Relaxed structures: VTe4

One point defect at a time was put into VTe4: V vacancy; Te vacancy. The perfect cell has 30 atoms. Its lattice was held, and the atoms relaxed.

VTe4 (Cccm), relaxed in r2SCAN:
{"group": "Cccm", "cell": {"a": 9.179, "b": 9.179, "c": 6.861}, "sites": [["Te", "8l", 0.0879, 0.2259, 0], ["Te", "8l", 0.2257, 0.0881, 0.5], ["V", "4a", 0, 0, 0.25]]}

VTe4 (started in Cccm), relaxed in PBEsol:
{"group": "C2/c", "cell": {"a": 9.013, "b": 9.013, "c": 6.67, "beta": 90.0}, "sites": [["Te", "8f", 0.0862, 0.2304, 0.9998], ["Te", "8f", 0.2305, 0.0863, 0.4996], ["V", "4e", 0, 0.0001, 0.75]]}

A neutral V vacancy in VTe4 (Cccm), 30-atom cell, relaxed in r2SCAN:
{"group": "C2", "cell": {"a": 16.509, "b": 9.179, "c": 11.46, "beta": 93.0}, "sites": [["Te", "4c", 0.0014, 0.5025, 0.2684], ["Te", "4c", 0.0214, 0.8326, 0.7656], ["Te", "4c", 0.0485, 0.1846, 0.3607], ["Te", "4c", 0.0636, 0.1277, 0.854], ["Te", "4c", 0.1099, 0.6451, 0.4796], ["Te", "4c", 0.1161, 0.7074, 0.9631], ["Te", "4c", 0.1583, 0.9975, 0.0486], ["Te", "4c", 0.1589, 0.3266, 0.5744], ["Te", "4c", 0.165, 0.3295, 0.1065], ["Te", "4c", 0.1817, 0.0079, 0.585], ["Te", "4c", 0.2093, 0.649, 0.1979], ["Te", "4c", 0.2315, 0.687, 0.6862], ["V", "2b", 0, 0.4117, 0.5], ["V", "4c", 0.1559, 0.4169, 0.3442], ["V", "4c", 0.1875, 0.9216, 0.8104]]}

A neutral V vacancy in VTe4 (Cccm), 30-atom cell, relaxed in PBEsol:
{"group": "C2", "cell": {"a": 16.099, "b": 9.013, "c": 11.212, "beta": 92.46}, "sites": [["Te", "4c", 0.0008, 0.5011, 0.7353], ["Te", "4c", 0.0186, 0.833, 0.763], ["Te", "4c", 0.0488, 0.1801, 0.3614], ["Te", "4c", 0.0628, 0.1328, 0.8548], ["Te", "4c", 0.1087, 0.6498, 0.4779], ["Te", "4c", 0.1151, 0.7032, 0.9638], ["Te", "4c", 0.1592, 0.9993, 0.0536], ["Te", "4c", 0.1595, 0.3277, 0.5765], ["Te", "4c", 0.1635, 0.3322, 0.101], ["Te", "4c", 0.1813, 0.0043, 0.5826], ["Te", "4c", 0.21, 0.6532, 0.1983], ["Te", "4c", 0.2319, 0.6818, 0.6876], ["V", "2b", 0, 0.4122, 0.5], ["V", "4c", 0.156, 0.4168, 0.3424], ["V", "4c", 0.1868, 0.9204, 0.8116]]}

A neutral Te vacancy in VTe4 (Cccm), 30-atom cell, spin-polarized, relaxed in r2SCAN:
29
Lattice="6.4906 -6.4906 0 -6.4906 0 -6.8609 6.4906 6.4906 -6.8609" pbc="T T T"
V 6.555 -0.108 -11.738
Te 8.614 0.941 -10.352
Te 4.346 -0.958 -10.329
Te -0.927 2.075 -10.311
Te 5.565 2.079 -10.298
Te 2.051 0.86 -10.24
Te 0.939 4.28 -10.22
V 6.472 -0.024 -8.754
V -0.096 0.007 -8.576
Te 5.501 -1.943 -6.901
Te -4.507 -0.702 -6.859
Te 8.523 -0.639 -6.916
Te 4.395 0.73 -6.932
Te 11.74 1.185 -6.85
Te 7.473 1.917 -6.912
Te 5.588 4.637 -6.87
Te -0.915 -2.134 -6.818
Te 1.708 -1.2 -6.827
Te -2.063 0.973 -6.796
Te 0.839 2.025 -6.813
V 6.446 0.007 -5.129
V -0.073 -0.013 -4.988
Te 7.364 -2.046 -3.471
Te 5.597 -4.367 -3.387
Te 0.926 -2.187 -3.437
Te -2.158 -0.928 -3.414
Te 4.357 -0.898 -3.413
Te 2.106 0.938 -3.434
V 0.056 -0.074 -1.983

A neutral Te vacancy in VTe4 (Cccm), 30-atom cell, spin-polarized, relaxed in PBEsol (doubtful):
29
Lattice="6.3729 -6.3729 0 -6.3729 0 -6.6702 6.3729 6.3729 -6.6702" pbc="T T T"
V 6.371 -0.165 -11.374
Te 8.412 0.935 -10.076
Te 1.97 0.842 -9.967
Te -0.886 1.929 -10.011
Te 5.451 2.001 -10.039
Te 4.307 -1.016 -9.9
Te 0.943 4.238 -9.9
V 6.418 0.017 -8.347
V -0.066 0.051 -8.06
Te 4.315 0.913 -6.755
Te 5.462 -2.014 -6.7
Te 8.486 -0.861 -6.725
Te -4.546 -0.615 -6.681
Te 11.066 0.893 -6.653
Te 7.414 2.076 -6.747
Te 5.528 4.33 -6.68
Te -0.772 -2.107 -6.624
Te 1.934 -1.074 -6.618
Te -2.1 1.057 -6.597
Te 0.952 2.077 -6.595
V 6.405 0.048 -5.282
V -0.055 0.03 -4.992
Te -2.131 -0.985 -3.469
Te 0.942 -2.081 -3.407
Te 5.415 -4.324 -3.29
Te 7.199 -1.872 -3.345
Te 4.36 -0.816 -3.321
Te 1.962 0.981 -3.301
V -0.082 -0.133 -1.976
